Relaxed structures: amorphous La89Al11 oxide

A learned potential made each cell by melting and quenching, and DFT then relaxed it at 0 K.

A cell of the glass, with its volume free (Al5La35O60), relaxed in r2SCAN+rVV10:
100
Lattice="11.8305 0 0 0 11.8305 0 0 0 11.8305" pbc="T T T"
La 1.785 1.025 0.089
O 1.153 5.902 0.139
O 1.64 9.255 0.138
O 4.504 9.168 0.158
O 8.67 0.543 0.313
La 8.123 3.12 0.333
La 7.155 10.459 0.258
Al 5.474 1.59 0.428
La 10.937 9.622 0.366
O 6.977 7.897 0.52
O 3.834 1.896 0.946
La 2.914 4.849 1.101
O 10.277 3.045 1.414
O 6.513 1.614 1.831
O 0.973 1.58 2.116
O 10.077 8.184 2.126
La 2.935 9.143 2.246
O 7.541 4.432 2.257
O 10.711 11.06 2.346
Al 11.642 2.839 2.493
La 8.125 6.835 2.485
O 7.663 10.516 2.502
O 0.852 4.273 2.64
O 2.661 6.764 2.585
La 8.877 0.664 2.657
La 0.144 6.67 2.808
O 4.475 4.3 2.99
La 4.552 1.58 3.294
O 3.032 11.39 3.308
Al 6.194 4.287 3.366
O 9.946 5.665 3.424
O 4.805 8.64 3.43
La 0.769 11.662 3.628
O 0.877 9.159 3.659
O 10.969 2.241 4.043
La 9.954 9.461 4.077
O 6.489 5.759 4.342
La 4.269 6.571 4.286
O 8.028 8.157 4.381
La 6.417 9.875 4.376
O 6.491 2.994 4.535
La 9.026 3.859 4.459
La 1.67 4.06 4.898
O 9.044 11.55 4.901
O 5.564 0.156 4.976
O 0.772 6.288 5.019
O 3.321 2.322 5.188
O 3.482 5.144 6.024
O 0.799 11.396 5.994
La 3.419 0.085 6.136
O 10.72 8.464 6.094
La 1.185 8.74 6.101
O 9.011 5.154 6.325
La 10.87 1.287 6.437
O 8.877 2.422 6.444
La 7.397 6.962 6.438
La 5.136 3.539 6.484
O 4.987 7.653 6.459
O 0.19 3.641 6.592
La 7.384 0.492 6.65
O 7.24 9.569 6.927
La 11.123 6.008 6.956
O 3.023 9.875 7.119
O 6.348 5.19 7.743
O 1.492 6.925 7.683
O 5.298 11.625 7.794
La 9.593 9.491 7.928
La 3.644 6.441 7.965
O 9.319 11.821 7.956
O 2.818 1.296 8.089
O 6.499 2.356 8.078
O 9.047 7.205 8.224
La 5.146 9.383 8.167
La 8.406 3.821 8.268
O 11.829 1.324 8.567
La 1.417 3.235 8.633
O 0.023 9.286 8.658
O 3.773 4.119 8.809
La 1.309 11.186 8.768
O 11.69 5.165 9.185
La 4.754 1.301 9.384
O 3.105 8.409 9.649
O 5.92 7.589 9.822
La 0.88 7.405 10.024
La 9.96 0.645 10.14
La 5.648 4.922 10.088
O 9.55 2.9 10.176
O 3.05 11.237 10.395
La 8.505 7.311 10.47
O 8.994 9.798 10.591
O 7.927 5.033 10.689
O 1.24 3.057 11.026
Al 3.102 9.566 10.969
O 0.048 11.523 10.985
O 5.906 2.888 11.147
O 5.691 0.178 11.245
O 10.673 7.353 11.215
La 11.236 4.529 11.336
Al 5.389 7.688 11.546
O 4.578 6.14 11.809
